Relaxed surfaces of ScAlMgO4 (P21/m)

Miller indices refer to the conventional cell with roughly a = 5.6 Å, b = 3.2 Å, c = 8.5 Å, beta = 102.7°. A slab's termination, or an adsorbate's site, needn't be the most stable one. Unless it was free, the lattice is the bulk crystal's, which may come from another functional.

A (10-1) slab (4 Al, 4 Mg, 16 O and 4 Sc atoms), relaxed in r2SCAN+rVV10:
28
Lattice="3.2058 0 0 0 9.0971 0 0 0 24.9778" pbc="T T F"
O 2.404 4.664 7.531
Al 0.801 4.579 8.232
O 0.801 8.568 8.206
Sc 2.404 7.475 8.764
Mg 0.801 1.23 9.013
O 0.801 6.092 9.22
O 0.801 3.211 9.413
O 2.404 1.064 10.091
Mg 2.404 3.111 10.604
O 2.404 7.584 10.889
Sc 0.801 6.202 11.277
Al 2.404 0.166 11.605
O 2.404 4.863 11.587
O 0.801 0.041 12.486
O 2.404 2.026 12.492
Al 0.801 1.9 13.373
O 0.801 6.301 13.391
Sc 2.404 4.961 13.7
O 0.801 3.58 14.089
Mg 0.801 8.053 14.373
O 0.801 1.003 14.886
O 2.404 7.952 15.565
O 2.404 5.071 15.758
Mg 2.404 0.836 15.965
Sc 0.801 3.689 16.214
Al 2.404 6.585 16.745
O 2.404 2.595 16.772
O 0.801 6.499 17.447

A (20-1) slab (8 Al, 8 Mg, 32 O and 8 Sc atoms), relaxed in r2SCAN+rVV10:
56
Lattice="3.2058 0 0 0 16.6656 0 0 0 25.0082" pbc="T T F"
O 0.801 1.189 7.272
O 2.404 9.905 7.427
Mg 0.801 3.184 7.664
O 0.801 5.088 7.764
Al 2.404 11.537 8.074
O 2.404 13.368 8.149
Sc 2.404 0.602 8.283
Sc 0.801 8.925 8.404
Mg 2.404 5.672 8.556
O 2.404 2.815 8.692
O 0.801 11.395 8.798
Al 0.801 13.959 8.936
O 2.404 7.651 8.982
O 0.801 15.713 9.019
O 2.404 0.949 10.416
Al 2.404 2.778 10.417
O 0.801 9.294 10.411
O 2.404 5.026 10.646
O 0.801 13.374 10.603
Mg 0.801 11.241 10.771
Sc 2.404 8.122 11.061
Sc 0.801 16.393 11.118
O 0.801 3.056 11.22
Al 0.801 5.147 11.513
O 2.404 11.4 11.801
Mg 2.404 13.461 11.763
O 0.801 6.979 11.865
O 2.404 15.388 11.984
O 0.801 0.639 13.024
O 2.404 9.047 13.143
Mg 0.801 2.565 13.246
O 0.801 4.627 13.207
Al 2.404 10.88 13.495
O 2.404 12.971 13.788
Sc 0.801 7.905 13.948
Sc 2.404 16.3 13.89
Mg 2.404 4.786 14.237
O 2.404 2.652 14.405
O 0.801 11 14.362
O 2.404 6.733 14.598
Al 0.801 13.249 14.591
O 0.801 15.078 14.592
O 2.404 0.313 15.989
O 0.801 8.376 16.027
Al 2.404 2.068 16.073
O 2.404 4.631 16.211
O 0.801 13.211 16.317
Mg 0.801 10.355 16.453
Sc 2.404 7.102 16.604
Sc 0.801 15.424 16.726
O 0.801 2.659 16.859
Al 0.801 4.49 16.935
O 2.404 10.939 17.244
Mg 2.404 12.843 17.344
O 0.801 6.122 17.581
O 2.404 14.838 17.737

A (30-2) slab (12 Al, 12 Mg, 48 O and 12 Sc atoms), relaxed in r2SCAN+rVV10:
84
Lattice="3.2058 0 0 0 25.4734 0 0 0 26.4378" pbc="T T F"
O 0.801 1.471 7.306
O 2.404 22.729 7.712
Mg 0.801 3.389 7.888
Sc 2.404 0.76 8.246
O 0.801 5.279 8.179
O 2.404 10.075 8.396
Al 0.801 23.005 8.354
O 2.404 2.947 8.897
O 0.801 24.737 8.907
Mg 2.404 5.731 9.043
Sc 0.801 8.958 9.226
Al 2.404 11.637 9.187
O 0.801 18.061 9.305
O 2.404 13.465 9.464
O 2.404 7.656 9.679
Mg 0.801 19.97 9.749
O 0.801 11.477 9.894
O 0.801 21.967 9.877
Sc 2.404 17.158 10.088
Al 0.801 13.908 10.326
O 2.404 0.928 10.471
Al 2.404 2.74 10.606
O 0.801 15.666 10.578
O 2.404 19.906 10.852
Sc 0.801 25.104 10.908
Mg 2.404 22.044 11.013
O 2.404 4.896 11.067
O 0.801 9.154 11.247
O 0.801 2.907 11.447
O 2.404 23.913 11.643
Sc 2.404 7.923 11.796
Mg 0.801 11.05 11.827
Al 0.801 4.915 11.949
O 0.801 13.18 11.925
O 2.404 17.538 12.115
O 0.801 6.704 12.48
Al 2.404 19.342 12.518
Sc 0.801 16.232 12.837
O 2.404 11.079 12.855
O 0.801 0.205 13.008
O 2.404 21.365 13.046
Mg 2.404 13.168 13.072
Mg 0.801 2.141 13.366
O 2.404 15.104 13.43
O 0.801 19.417 13.392
O 0.801 4.23 13.583
Sc 2.404 24.551 13.601
Al 0.801 21.441 13.92
O 2.404 8.605 13.957
O 0.801 23.244 14.323
O 2.404 2.129 14.512
Al 2.404 10.394 14.489
Mg 2.404 4.259 14.61
Sc 0.801 7.386 14.642
O 0.801 16.87 14.795
O 2.404 12.402 14.991
O 2.404 6.155 15.19
O 0.801 10.413 15.37
Mg 0.801 18.738 15.425
Sc 2.404 15.678 15.529
O 0.801 20.876 15.586
Al 0.801 12.569 15.832
O 2.404 25.117 15.859
O 0.801 14.381 15.967
Al 2.404 1.401 16.112
Sc 0.801 23.624 16.35
O 2.404 3.832 16.544
O 2.404 18.815 16.561
Mg 2.404 20.812 16.689
O 0.801 7.653 16.759
O 0.801 1.844 16.974
O 2.404 22.721 17.133
Sc 2.404 6.351 17.211
Al 0.801 3.672 17.25
Mg 0.801 9.578 17.395
O 0.801 12.362 17.541
O 2.404 16.046 17.531
O 0.801 5.234 18.042
Al 2.404 17.778 18.084
Sc 0.801 14.549 18.192
O 2.404 10.03 18.259
Mg 2.404 11.92 18.55
O 0.801 18.053 18.726
O 2.404 13.838 19.132
